Relaxed structures from a DFT study of AlH(N(CH3)2) adsorbed on Al/Sc-terminated Al3Sc(111)

They can include metastable forms and reference structures, such as a clean host or a free molecule. Learned potentials proposed many of the starting structures, and made any amorphous part.

A slab (Al49C2H7NSc16), relaxed in rev-vdW-DF2 with the first 32 atoms held:
75
Lattice="11.5808 0 0 -5.7904 10.0292 0 0 0 25" pbc="T T F"
Sc 0 0 6
Al 2.895 0 6
Sc 5.79 0 6
Al 8.686 0 6
Al -1.448 2.507 6
Al 1.448 2.507 6
Al 4.343 2.507 6
Al 7.238 2.507 6
Sc -2.895 5.015 6
Al 0 5.015 6
Sc 2.895 5.015 6
Al 5.79 5.015 6
Al -4.343 7.522 6
Al -1.448 7.522 6
Al 1.448 7.522 6
Al 4.343 7.522 6
Al 1.448 0.836 8.364
Al 4.343 0.836 8.364
Al 7.238 0.836 8.364
Al 10.133 0.836 8.364
Sc 0 3.343 8.364
Al 2.895 3.343 8.364
Sc 5.79 3.343 8.364
Al 8.686 3.343 8.364
Al -1.448 5.85 8.364
Al 1.448 5.85 8.364
Al 4.343 5.85 8.364
Al 7.238 5.85 8.364
Sc -2.895 8.358 8.364
Al 0 8.358 8.364
Sc 2.895 8.358 8.364
Al 5.79 8.358 8.364
Sc 2.89 1.683 10.711
Sc 8.682 1.671 10.703
Sc 0.002 6.691 10.71
Sc 5.783 6.693 10.71
Al -0.007 1.722 10.778
Al 5.79 1.72 10.773
Al -1.456 4.179 10.79
Al 1.415 4.166 10.76
Al 4.364 4.169 10.755
Al 7.235 4.176 10.795
Al -2.898 6.716 10.828
Al 2.894 6.727 10.766
Al -4.32 9.193 10.766
Al -1.48 9.191 10.767
Al 1.468 9.185 10.757
Al 4.314 9.182 10.762
Sc 2.892 5.011 13.05
Sc 5.795 0.007 13.061
Sc 11.574 0.006 13.066
Al 0.037 4.958 13.142
Al 5.743 4.964 13.144
Al -1.421 2.502 13.207
Al 4.353 2.518 13.247
Al 7.21 2.493 13.215
Al -1.329 7.526 13.202
Al 4.306 7.54 13.234
Al 7.128 7.53 13.192
Al 1.487 7.552 13.22
Al -2.902 10.005 13.203
Al 2.887 10.015 13.242
Al 1.438 2.512 13.264
Sc -2.897 5.027 13.316
Al -2.902 7.087 15.294
N -2.887 5.194 15.626
H -0.773 5.133 15.898
H 6.581 5.101 15.905
H -1.618 3.62 16.312
H 7.45 3.602 16.316
C -1.69 4.724 16.349
C 7.506 4.706 16.353
H -2.904 8.009 16.595
H -1.721 5.03 17.412
H 7.536 5.013 17.417

A slab (Al49C2H7NSc16), relaxed in rev-vdW-DF2 with the first 32 atoms held:
75
Lattice="11.5808 0 0 -5.7904 10.0292 0 0 0 25" pbc="T T F"
Sc 0 0 6
Al 2.895 0 6
Sc 5.79 0 6
Al 8.686 0 6
Al -1.448 2.507 6
Al 1.448 2.507 6
Al 4.343 2.507 6
Al 7.238 2.507 6
Sc -2.895 5.015 6
Al 0 5.015 6
Sc 2.895 5.015 6
Al 5.79 5.015 6
Al -4.343 7.522 6
Al -1.448 7.522 6
Al 1.448 7.522 6
Al 4.343 7.522 6
Al 1.448 0.836 8.364
Al 4.343 0.836 8.364
Al 7.238 0.836 8.364
Al 10.133 0.836 8.364
Sc 0 3.343 8.364
Al 2.895 3.343 8.364
Sc 5.79 3.343 8.364
Al 8.686 3.343 8.364
Al -1.448 5.85 8.364
Al 1.448 5.85 8.364
Al 4.343 5.85 8.364
Al 7.238 5.85 8.364
Sc -2.895 8.358 8.364
Al 0 8.358 8.364
Sc 2.895 8.358 8.364
Al 5.79 8.358 8.364
Al 0.009 1.692 10.747
Sc 2.891 1.671 10.719
Sc 8.684 1.68 10.721
Sc -0.003 6.693 10.72
Sc 5.787 6.692 10.719
Al 5.777 1.694 10.751
Al -1.423 4.169 10.78
Al 1.416 4.165 10.773
Al 4.361 4.169 10.765
Al 7.204 4.166 10.784
Al -2.898 6.707 10.768
Al 2.893 6.727 10.771
Al -4.32 9.179 10.765
Al -1.48 9.177 10.772
Al 1.47 9.188 10.765
Al 4.313 9.184 10.767
Sc 0.001 0.004 13.056
Sc 5.786 0.004 13.056
Sc -2.895 5.019 13.108
Sc 2.893 5.022 13.058
Al 8.681 0.007 13.219
Al -1.38 2.504 13.19
Al 1.444 2.519 13.245
Al 4.352 2.53 13.233
Al 7.174 2.496 13.21
Al 0.016 5.009 13.237
Al 5.761 5.009 13.23
Al -1.458 7.549 13.241
Al -4.326 7.559 13.223
Al -2.902 10.009 13.248
Al 4.323 7.541 13.264
Al 1.468 7.55 13.26
H -2.885 5.084 15.162
Al 8.711 3.412 15.289
H 8.715 0.747 16.387
N 8.745 2.78 16.959
C 8.749 1.367 17.296
H 8.782 4.697 17.843
H 7.875 1.099 17.922
H 9.659 1.089 17.862
C 8.786 3.636 18.133
H -1.884 3.451 18.735
H 7.913 3.46 18.791

A slab (Al49C2H7NSc16), relaxed in rev-vdW-DF2 with the first 32 atoms held:
75
Lattice="11.5808 0 0 -5.7904 10.0292 0 0 0 25" pbc="T T F"
Sc 0 0 6
Al 2.895 0 6
Sc 5.79 0 6
Al 8.686 0 6
Al -1.448 2.507 6
Al 1.448 2.507 6
Al 4.343 2.507 6
Al 7.238 2.507 6
Sc -2.895 5.015 6
Al 0 5.015 6
Sc 2.895 5.015 6
Al 5.79 5.015 6
Al -4.343 7.522 6
Al -1.448 7.522 6
Al 1.448 7.522 6
Al 4.343 7.522 6
Al 1.448 0.836 8.364
Al 4.343 0.836 8.364
Al 7.238 0.836 8.364
Al 10.133 0.836 8.364
Sc 0 3.343 8.364
Al 2.895 3.343 8.364
Sc 5.79 3.343 8.364
Al 8.686 3.343 8.364
Al -1.448 5.85 8.364
Al 1.448 5.85 8.364
Al 4.343 5.85 8.364
Al 7.238 5.85 8.364
Sc -2.895 8.358 8.364
Al 0 8.358 8.364
Sc 2.895 8.358 8.364
Al 5.79 8.358 8.364
Sc 2.89 1.675 10.722
Sc 8.691 1.67 10.704
Sc 0.004 6.683 10.705
Sc 5.785 6.689 10.705
Al -0.001 1.701 10.767
Al 5.788 1.685 10.814
Al -1.416 4.16 10.757
Al 1.421 4.165 10.767
Al 4.365 4.178 10.755
Al 7.208 4.164 10.757
Al -2.897 6.719 10.757
Al 2.892 6.726 10.774
Al -4.33 9.175 10.755
Al -1.46 9.189 10.814
Al 1.447 9.194 10.802
Al 4.306 9.177 10.774
Sc -2.888 5.011 13.04
Sc 2.898 5.014 13.065
Sc -5.79 10.027 13.065
Al 1.438 2.513 13.215
Al 4.39 2.585 13.188
Al 7.263 2.561 13.162
Al 5.798 5.011 13.225
Al -4.336 7.518 13.225
Al -1.482 7.473 13.162
Al 1.5 7.515 13.2
Al -2.939 9.948 13.187
Al 2.926 9.987 13.201
Sc 5.789 0.001 13.32
Al -1.424 2.523 13.252
Al -0.002 4.987 13.252
Al 4.342 7.522 13.265
Al 4.027 1.013 15.327
N 5.67 0.068 15.635
H 6.792 1.861 15.912
H -1.106 8.225 15.905
H 7.679 0.364 16.297
H 0.633 8.211 16.293
C -0.29 8.817 16.348
C 6.69 0.857 16.352
H 3.259 1.451 16.658
H 6.424 0.973 17.421
H -0.526 8.985 17.418

A slab (Al49C2H7NSc16), relaxed in rev-vdW-DF2 with the first 32 atoms held:
75
Lattice="11.5808 0 0 -5.7904 10.0292 0 0 0 25" pbc="T T F"
Sc 0 0 6
Al 2.895 0 6
Sc 5.79 0 6
Al 8.686 0 6
Al -1.448 2.507 6
Al 1.448 2.507 6
Al 4.343 2.507 6
Al 7.238 2.507 6
Sc -2.895 5.015 6
Al 0 5.015 6
Sc 2.895 5.015 6
Al 5.79 5.015 6
Al -4.343 7.522 6
Al -1.448 7.522 6
Al 1.448 7.522 6
Al 4.343 7.522 6
Al 1.448 0.836 8.364
Al 4.343 0.836 8.364
Al 7.238 0.836 8.364
Al 10.133 0.836 8.364
Sc 0 3.343 8.364
Al 2.895 3.343 8.364
Sc 5.79 3.343 8.364
Al 8.686 3.343 8.364
Al -1.448 5.85 8.364
Al 1.448 5.85 8.364
Al 4.343 5.85 8.364
Al 7.238 5.85 8.364
Sc -2.895 8.358 8.364
Al 0 8.358 8.364
Sc 2.895 8.358 8.364
Al 5.79 8.358 8.364
Sc 2.893 1.674 10.721
Sc 8.681 1.673 10.721
Sc -0.001 6.689 10.722
Sc 5.783 6.688 10.72
Al -0.002 1.706 10.767
Al 5.786 1.7 10.766
Al -1.426 4.167 10.763
Al 1.416 4.163 10.772
Al 4.36 4.169 10.763
Al 7.2 4.16 10.77
Al -2.908 6.708 10.755
Al 2.892 6.718 10.768
Al -4.337 9.18 10.753
Al -1.493 9.171 10.793
Al 1.46 9.186 10.762
Al 4.301 9.176 10.772
Sc 5.786 0 13.094
Sc 11.572 0 13.056
Sc 2.894 5.018 13.059
Sc 8.679 5.011 13.053
Al 2.835 0.054 13.208
Al 1.42 2.523 13.25
Al 4.368 2.549 13.211
Al 7.221 2.532 13.244
Al -0.007 4.977 13.239
Al -1.428 7.446 13.224
Al -4.314 7.547 13.206
Al 1.496 7.533 13.211
Al 2.902 9.998 13.231
Al -1.437 2.521 13.254
Al 5.784 4.996 13.251
Al 4.333 7.527 13.267
H 5.852 0.032 15.146
Al -1.402 9.252 15.265
H -3.768 7.982 16.326
N -1.969 8.911 16.925
C -3.215 8.237 17.243
H -3.036 7.297 17.802
H -0.271 9.779 17.831
H -3.871 8.874 17.868
C -1.207 9.271 18.108
H -0.944 8.376 18.706
H -1.781 9.951 18.767

A slab (Al49C2H7NSc16), relaxed in rev-vdW-DF2 with the first 32 atoms held:
75
Lattice="11.5808 0 0 -5.7904 10.0292 0 0 0 25" pbc="T T F"
Sc 0 0 6
Al 2.895 0 6
Sc 5.79 0 6
Al 8.686 0 6
Al -1.448 2.507 6
Al 1.448 2.507 6
Al 4.343 2.507 6
Al 7.238 2.507 6
Sc -2.895 5.015 6
Al 0 5.015 6
Sc 2.895 5.015 6
Al 5.79 5.015 6
Al -4.343 7.522 6
Al -1.448 7.522 6
Al 1.448 7.522 6
Al 4.343 7.522 6
Al 1.448 0.836 8.364
Al 4.343 0.836 8.364
Al 7.238 0.836 8.364
Al 10.133 0.836 8.364
Sc 0 3.343 8.364
Al 2.895 3.343 8.364
Sc 5.79 3.343 8.364
Al 8.686 3.343 8.364
Al -1.448 5.85 8.364
Al 1.448 5.85 8.364
Al 4.343 5.85 8.364
Al 7.238 5.85 8.364
Sc -2.895 8.358 8.364
Al 0 8.358 8.364
Sc 2.895 8.358 8.364
Al 5.79 8.358 8.364
Sc 2.897 1.665 10.713
Sc 8.678 1.676 10.715
Al -1.45 4.162 10.728
Sc 5.797 6.688 10.713
Al 1.461 9.205 10.727
Al -0.001 1.701 10.77
Al 5.784 1.723 10.759
Al 1.419 4.165 10.787
Al 4.339 4.181 10.79
Al 7.191 4.159 10.759
Al -2.908 6.709 10.752
Sc -0.026 6.701 10.803
Al 2.893 6.718 10.787
Al -4.307 9.173 10.762
Al -1.473 9.194 10.751
Al 4.317 9.18 10.77
Sc 5.813 0.019 13.021
Sc 8.681 4.986 13.022
Sc -5.761 10.013 13.045
Al -0.044 4.811 13.126
Sc 2.852 5.04 13.141
Al 1.603 7.663 13.124
Al 8.721 0.017 13.244
Al 1.465 2.45 13.25
Al 4.365 2.531 13.245
Al 10.137 2.469 13.244
Al 5.781 4.984 13.245
Al -4.282 7.509 13.215
Al 4.402 7.536 13.249
Al -2.853 9.984 13.214
Al 7.218 2.519 13.261
Al -1.418 7.506 13.523
Al 0.772 6.245 15.205
N -0.928 7.223 15.486
H -2.054 5.429 15.73
H 0.046 9.104 15.726
C -1.9 6.397 16.239
C -0.706 8.479 16.24
H -2.873 6.911 16.322
H -1.643 9.056 16.328
H 1.343 5.919 16.673
H -1.527 6.181 17.256
H -0.324 8.267 17.254
